Relaxed structures: Fm-3m PbS(100) on F-43m InAs(100)

2 cells of PbS(100) on 2 of InAs(100), with [010] along [001]; the film is strained by +2.4% and +2.4% in the plane and −0.6% along its normal. The learned potential PET-MAD placed the film on the substrate, for up to three pairs of terminations. DFT then relaxed up to 6 Å on each side of the interface, with the rest of the substrate held and the rest of the film rigid, and the same atoms of each slab alone.

The interface (16 As, 16 In, 16 Pb and 16 S atoms), relaxed in r2SCAN+rVV10:
64
Lattice="4.3047 4.3047 0 -4.3047 4.3047 0 0 0 60.48" pbc="T T F"
In -4.298 4.301 7.666
As -1.806 4.308 7.792
As 1.816 4.307 7.791
In -2.152 2.154 9.391
In 2.153 2.156 9.392
As 0 2.145 10.927
As 0 6.464 10.928
In 0 0 12.437
In 0 4.305 12.437
As -2.152 4.305 13.959
As 2.152 4.305 13.959
In -2.152 2.152 15.481
In 2.152 2.152 15.481
As 0 2.152 17.003
As 0 6.457 17.003
In 0 0 18.525
In 0 4.305 18.525
As -2.152 4.305 20.047
As 2.152 4.305 20.047
In -2.152 2.152 21.569
In 2.152 2.152 21.569
As 0 2.152 23.09
As 0 6.457 23.09
In 0 0 24.612
In 0 4.305 24.612
As -2.142 4.306 26.123
As 2.143 4.296 26.124
In -2.148 2.149 27.644
In -2.15 6.452 27.667
As -0.007 1.834 29.187
As 0.015 6.76 29.186
In 0.008 4.297 29.938
S 1.805 4.127 32.014
S -1.78 4.47 32.019
Pb 0.176 1.832 32.182
Pb -0.146 6.767 32.178
Pb -1.97 4.281 35.121
Pb 2.012 4.309 35.121
S 0.041 2.257 35.158
S 0.007 6.328 35.158
Pb 0.024 2.139 38.062
S -2.128 4.291 38.062
S 2.176 4.291 38.062
Pb 0.024 6.443 38.062
S 0.024 2.139 41.017
Pb -2.128 4.291 41.017
Pb 2.176 4.291 41.017
S 0.024 6.443 41.017
Pb 0.024 2.139 43.973
S -2.128 4.291 43.973
S 2.176 4.291 43.973
Pb 0.024 6.443 43.973
S 0.024 2.139 46.928
Pb -2.128 4.291 46.928
Pb 2.176 4.291 46.928
S 0.024 6.443 46.928
Pb 0.027 2.138 50.045
Pb 0.027 6.443 50.045
S -2.121 4.284 50.075
S 2.184 4.284 50.075
S 0.03 2.126 52.794
Pb -2.127 4.298 52.817
Pb 2.178 4.298 52.817
S 0.03 6.43 52.794

The strained slab of Fm-3m PbS(100) alone (16 Pb and 16 S atoms), relaxed in r2SCAN+rVV10:
32
Lattice="4.3047 4.3047 0 -4.3047 4.3047 0 0 0 34.56" pbc="T T F"
Pb 0.029 2.29 6.961
S -1.947 4.284 6.992
S 2.02 4.294 6.991
Pb 0.037 6.281 6.958
S 0.045 2.128 9.721
S 0.03 6.449 9.723
Pb -2.128 4.294 9.754
Pb 2.185 4.283 9.754
Pb 0.027 2.136 12.847
S -2.125 4.288 12.847
S 2.18 4.288 12.847
Pb 0.027 6.44 12.847
S 0.027 2.136 15.803
Pb -2.125 4.288 15.803
Pb 2.18 4.288 15.803
S 0.027 6.44 15.803
Pb 0.027 2.136 18.758
S -2.125 4.288 18.758
S 2.18 4.288 18.758
Pb 0.027 6.44 18.758
S 0.027 2.136 21.714
Pb -2.125 4.288 21.714
Pb 2.18 4.288 21.714
S 0.027 6.44 21.714
Pb 0.03 2.135 24.831
Pb 0.03 6.439 24.831
S -2.117 4.281 24.861
S 2.187 4.281 24.861
S 0.033 2.123 27.58
Pb -2.124 4.295 27.602
Pb 2.181 4.295 27.602
S 0.033 6.427 27.58

The interface (16 As, 16 In, 16 Pb and 16 S atoms), relaxed in r2SCAN+rVV10:
64
Lattice="4.3047 4.3047 0 -4.3047 4.3047 0 0 0 61.44" pbc="T T F"
As 2.148 4.309 6.602
In 2.151 2.656 8.518
In 2.152 5.948 8.532
As 0.004 2.158 9.972
As -0.005 6.462 9.971
In -4.281 4.311 11.52
In -0.024 4.31 11.519
As -2.152 4.305 13.032
As 2.152 4.305 13.032
In -2.152 2.152 14.554
In 2.152 2.152 14.554
As 0 2.152 16.076
As 0 6.457 16.076
In 0 0 17.598
In 0 4.305 17.598
As -2.152 4.305 19.12
As 2.152 4.305 19.12
In -2.152 2.152 20.641
In 2.152 2.152 20.641
As 0 2.152 22.163
As 0 6.457 22.163
In 0 0 23.685
In 0 4.305 23.685
As -2.152 4.305 25.207
As 2.152 4.305 25.207
In 2.148 2.161 26.716
In 2.15 6.443 26.744
As 0.016 2.203 28.273
As -0.023 6.503 28.269
In -3.845 4.365 29.744
In -0.479 4.368 29.749
As -2.167 3.988 31.63
Pb -2.209 5.92 34.124
S -0.021 4.013 34.183
Pb 1.973 6.025 34.173
S 0.059 8.154 34.193
Pb -0.064 3.873 36.994
S -2.188 6 37.01
S 2.141 6.046 36.981
Pb -0.063 8.191 36.995
S -0.038 3.876 40.029
Pb -2.191 6.029 40.029
Pb 2.114 6.029 40.029
S -0.038 8.181 40.029
Pb -0.038 3.876 42.984
S -2.191 6.029 42.984
S 2.114 6.029 42.984
Pb -0.038 8.181 42.984
S -0.038 3.876 45.94
Pb -2.191 6.029 45.94
Pb 2.114 6.029 45.94
S -0.038 8.181 45.94
Pb -0.038 3.876 48.896
S -2.191 6.029 48.896
S 2.114 6.029 48.896
Pb -0.038 8.181 48.896
S -0.03 3.869 52.042
Pb -2.187 6.028 52.013
Pb 2.117 6.028 52.013
S -0.03 8.174 52.042
Pb -0.037 3.884 54.784
S -2.185 6.016 54.761
S 2.12 6.016 54.761
Pb -0.037 8.188 54.784
